Relaxed surfaces of Ag5MgAl2 (Immm)

Miller indices refer to the conventional cell with roughly a = 4.0 Å, b = 5.7 Å, c = 12.8 Å. A slab's termination, or an adsorbate's site, needn't be the most stable one. Unless it was free, the lattice is the bulk crystal's, which may come from another functional.

A (103) slab (20 Ag, 8 Al and 4 Mg atoms), relaxed in r2SCAN with the first 14 atoms held:
32
Lattice="5.7086 0 0 -2.8543 8.8084 0 0 0 25.351" pbc="T T F"
Ag -1.43 5.636 10.773
Ag 1.43 5.636 10.773
Mg 0 3.152 11.208
Ag 2.854 3.152 11.208
Ag 1.43 0.668 11.644
Ag 4.278 0.668 11.644
Al 0 7.203 12.283
Al 2.854 5.082 13.068
Ag 1.43 2.808 13.707
Ag 4.278 2.808 13.707
Mg 0 0.324 14.143
Ag 2.854 0.324 14.143
Ag -1.424 6.649 14.578
Ag 1.424 6.649 14.578
Mg -0.002 5.663 7.997
Ag -1.387 8.059 8.145
Ag 1.386 8.063 8.144
Ag 2.852 5.711 8.231
Ag 1.425 3.391 8.723
Ag 4.276 3.389 8.72
Al -0.001 1.248 9.001
Al 2.85 1.179 9.259
Al 2.852 7.723 10.403
Al 0.002 4.562 14.948
Al 2.859 2.298 16.093
Al 0.001 2.229 16.35
Ag 1.433 0.088 16.631
Ag 4.284 0.085 16.628
Ag 0.003 6.574 17.12
Ag 1.469 4.222 17.207
Ag 4.242 4.226 17.206
Mg 2.856 6.622 17.354

A (105) slab (50 Ag, 20 Al and 10 Mg atoms), relaxed in r2SCAN with the first 32 atoms held:
80
Lattice="5.7086 0 0 0 24.0012 0 0 0 25.1682" pbc="T T F"
Ag 1.43 2.566 11.322
Ag 4.278 2.566 11.322
Ag 1.424 14.567 11.322
Ag 4.284 14.567 11.322
Al 2.854 0.206 11.386
Al 0 12.206 11.386
Mg 0 5.081 11.507
Ag 2.854 5.081 11.507
Ag 0 17.082 11.507
Mg 2.854 17.082 11.507
Al 2.854 9.957 11.629
Al 0 21.958 11.629
Ag 1.43 7.597 11.692
Ag 4.278 7.597 11.692
Ag 1.424 19.597 11.692
Ag 4.284 19.597 11.692
Al 0 8.747 13.539
Ag 1.424 11.107 13.476
Ag 4.284 11.107 13.476
Al 2.854 20.747 13.539
Ag 1.43 23.108 13.476
Ag 4.278 23.108 13.476
Mg 0 1.622 13.661
Ag 2.854 1.622 13.661
Ag 0 13.622 13.661
Mg 2.854 13.622 13.661
Ag 1.43 4.137 13.846
Ag 4.278 4.137 13.846
Al 2.854 6.498 13.782
Ag 1.424 16.138 13.846
Ag 4.284 16.138 13.846
Al 0 18.498 13.782
Ag 0 23.336 7.223
Mg 2.854 23.366 7.157
Ag 1.434 1.451 8.465
Ag 4.274 1.451 8.465
Ag 1.411 13.367 8.582
Ag 4.298 13.367 8.582
Al 0 3.629 8.88
Al 2.854 15.562 8.873
Al 0 15.566 9.029
Al 2.854 3.595 9.065
Ag 1.425 5.85 9.111
Ag 4.283 5.85 9.111
Ag 1.432 17.812 9.109
Ag 4.277 17.812 9.109
Mg 0 8.281 9.165
Mg 2.854 20.256 9.177
Ag 2.854 8.289 9.327
Ag 0 20.264 9.278
Ag 1.373 10.698 9.485
Ag 4.335 10.698 9.485
Ag 1.477 22.686 9.515
Ag 4.231 22.686 9.515
Al 2.854 12.494 10.738
Al 0 0.487 10.816
Al 0 6.21 14.43
Al 2.854 18.217 14.353
Ag 1.481 8.006 15.683
Ag 4.227 8.006 15.683
Ag 1.377 20.019 15.653
Ag 4.332 20.019 15.653
Ag 0 10.415 15.842
Ag 2.854 22.442 15.89
Mg 2.854 10.422 16.003
Mg 0 22.449 15.991
Ag 1.422 0.892 16.059
Ag 4.286 0.892 16.059
Al 2.854 3.138 16.139
Ag 1.429 12.854 16.057
Ag 4.28 12.854 16.057
Al 0 15.109 16.103
Al 0 3.142 16.295
Al 2.854 15.075 16.289
Ag 1.444 5.337 16.586
Ag 4.265 5.337 16.586
Ag 1.42 17.253 16.703
Ag 4.288 17.253 16.703
Ag 2.854 19.369 17.945
Mg 0 19.34 18.011

A (110) slab (40 Ag, 16 Al and 8 Mg atoms), relaxed in r2SCAN with the first 22 atoms held:
64
Lattice="7.2471 0 0 -0.4589 12.276 0 0 0 27.667" pbc="T T F"
Al 3.491 0.775 12.175
Ag 1.146 2.072 12.175
Al 6.048 3.369 12.175
Al 6.885 6.913 12.175
Ag 4.54 8.21 12.175
Al 2.195 9.507 12.175
Ag 3.58 3.403 13.006
Ag 0.979 4.842 13.006
Ag -0.273 9.541 13.006
Ag 4.373 10.98 13.006
Mg 0.022 0.039 13.833
Mg 3.416 6.177 13.833
Ag 2.458 1.375 14.661
Ag 7.104 2.813 14.661
Ag 5.852 7.513 14.661
Ag 3.251 8.951 14.661
Al 4.637 2.847 15.492
Ag 2.292 4.144 15.492
Al -0.054 5.441 15.492
Al 0.784 8.985 15.492
Ag 5.686 10.282 15.492
Al 3.34 11.579 15.492
Mg 4.211 8.433 7.366
Ag 6.598 9.594 8.028
Ag 3.05 3.393 8.223
Ag 4.102 11.311 8.469
Ag 0.66 5.267 8.668
Ag 7.16 0.002 8.797
Ag 3.318 6.167 8.762
Al 4.979 1.651 8.948
Al 1.139 7.843 8.894
Al 1.576 10.647 9.048
Al 5.395 4.436 9.066
Ag 5.879 7.193 9.442
Ag 2.516 0.987 9.532
Ag 0.104 2.699 9.548
Ag 3.363 8.909 9.797
Mg 2.349 4.084 10.641
Mg 5.815 10.157 10.553
Ag 5.958 0.773 11.342
Ag 4.704 5.49 11.406
Ag 2.091 6.885 11.359
Ag 0.82 11.618 11.435
Ag 2.158 6.874 16.232
Ag 5.98 0.726 16.261
Ag 4.727 5.443 16.325
Ag 0.887 11.607 16.308
Mg 1.088 2.132 17.026
Mg 4.41 8.335 17.114
Ag 6.863 9.583 17.87
Ag 3.333 3.517 18.119
Ag 0.921 5.229 18.135
Ag 4.346 11.299 18.225
Al 5.289 1.78 18.601
Al 1.402 7.845 18.619
Al 5.706 4.565 18.719
Al 1.84 10.649 18.773
Ag 0.12 0.049 18.905
Ag 3.524 6.214 18.87
Ag 2.777 0.949 18.999
Ag 6.123 7.181 19.198
Ag 0.387 2.823 19.444
Ag 3.628 8.898 19.639
Mg 6.014 10.059 20.301

A (101) slab (15 Ag, 6 Al and 3 Mg atoms), relaxed in r2SCAN with the first 8 atoms held:
24
Lattice="5.7086 0 0 -2.8543 6.6614 0 0 0 25.2197" pbc="T T F"
Mg 0 5.415 11.08
Ag 2.854 5.415 11.08
Al 0 1.305 11.9
Ag -1.43 3.377 12.565
Ag 1.43 3.377 12.565
Ag -1.43 6.207 13.474
Ag 1.43 6.207 13.474
Al 2.854 1.617 14.14
Ag 0 0.441 7.328
Mg 2.854 0.558 7.348
Ag -1.42 4.95 8.509
Ag 1.42 4.95 8.509
Al 0 2.798 8.63
Ag 1.455 0.898 9.76
Ag 4.254 0.898 9.76
Al 2.854 3.105 9.864
Mg 0 3.751 14.882
Ag 2.854 4.091 14.938
Al 2.854 6.602 15.908
Al 0 6.489 16.075
Ag 1.425 2.016 16.575
Ag 4.283 2.016 16.575
Ag -1.423 4.701 17.277
Ag 1.423 4.701 17.277
